Relaxed point defects in GeCo2In2O8 (C2/m)

Each is one defect in a periodic cell, named by the atoms that it adds and removes. Nearby atoms may have rearranged, and its site needn't be the most stable one. Unless it was free, the lattice is the bulk crystal's, which may come from another functional.

One O vacancy (Co16Ge8In16O63), relaxed in r2SCAN:
103
Lattice="3.3382 5.7753 -9.1316 -6.6765 0 18.2632 8.738 -5.7753 4.5577" pbc="T T T"
O 8.201 1.613 -5.003
O 3.004 4.493 -5.027
O 5.55 1.616 -4.112
In 3.683 2.925 -3.811
O 7.246 0 -2.517
O 2.04 2.891 -2.525
Co 6.035 1.414 -2.28
O 10.071 0 -1.885
O 4.83 2.88 -1.859
In 3.185 0 -0.822
O 1.321 1.284 -0.461
O 1.315 4.495 -0.451
O 6.507 1.59 -0.434
Ge 5.187 2.866 0.01
O 9.093 -1.271 0.431
O 3.85 1.569 0.472
In 7.214 0 0.787
In 2.006 2.892 0.771
O 5.538 -2.863 1.876
O 0.421 0 1.858
O 5.526 0 2.067
O 0.388 2.893 2.06
Co 9.567 -4.299 2.261
Co 9.571 -1.471 2.265
Co 4.333 -1.367 2.316
Co 4.333 1.367 2.316
Co -0.807 1.471 2.289
Co -0.826 4.299 2.285
O 8.356 -2.885 2.488
O 8.363 0 2.688
O 3.157 2.886 2.722
In 1.916 0 3.552
In 6.73 -2.889 3.786
O 4.849 -1.589 4.137
O -0.335 1.282 4.104
O 4.849 1.589 4.137
O -0.343 4.492 4.123
Ge 3.536 -2.888 4.581
Ge -1.614 0 4.559
Ge 8.737 0 4.557
O 7.436 -4.495 4.999
O 2.233 -1.581 5.007
O 7.42 -1.283 5.004
O 2.233 1.581 5.007
In 0.344 2.85 5.321
In 5.554 0 5.371
O 3.899 -2.888 6.445
O -1.301 0 6.436
O -1.298 2.885 6.607
O 3.911 0 6.651
Co 2.699 -1.413 6.864
Co 2.699 1.413 6.864
O 6.707 -2.899 7.066
O 1.505 0 7.127
O 6.713 0 7.258
O 1.492 2.895 7.272
In 5.068 -2.901 8.354
In -0.151 0 8.364
O 3.176 -1.627 8.701
O -2.023 1.28 8.681
O 3.176 1.627 8.701
O -2.017 4.491 8.671
O 5.755 -4.504 9.563
O 0.528 -1.624 9.585
O 5.746 -1.279 9.556
O 0.528 1.624 9.585
In 3.865 0 9.895
In -1.332 2.884 9.902
O 2.2 -2.912 11.007
O -2.969 0 10.996
O 2.228 0 11.178
O -2.95 2.882 11.192
Co 6.233 -4.304 11.396
Co 6.229 -1.477 11.392
Co 1.023 -1.425 11.423
Co 1.023 1.425 11.423
Co -4.165 1.476 11.416
Co -4.145 4.305 11.421
O 5.017 -2.891 11.62
O -0.174 0 11.657
O 5.032 0 11.811
O -0.181 2.889 11.854
In 3.392 -2.887 12.917
In -1.816 0 12.934
O 1.525 -1.613 13.26
O -3.681 1.283 13.254
Ge 0.198 -2.887 13.712
Ge -5.004 0 13.692
Ge 5.403 0 13.675
O 4.082 -4.493 14.136
O 4.097 -1.28 14.13
O -1.126 -1.616 14.151
In 2.222 0 14.481
O 0.56 -2.888 15.577
O -4.651 0 15.552
Co -0.642 -1.414 15.983
O 3.369 -2.876 16.198
O -1.848 0 16.191
In 1.729 -2.874 17.486
O -0.169 -1.59 17.83
Ge -1.489 -2.866 18.273
O 2.407 -4.496 18.688
O -2.827 -1.569 18.735
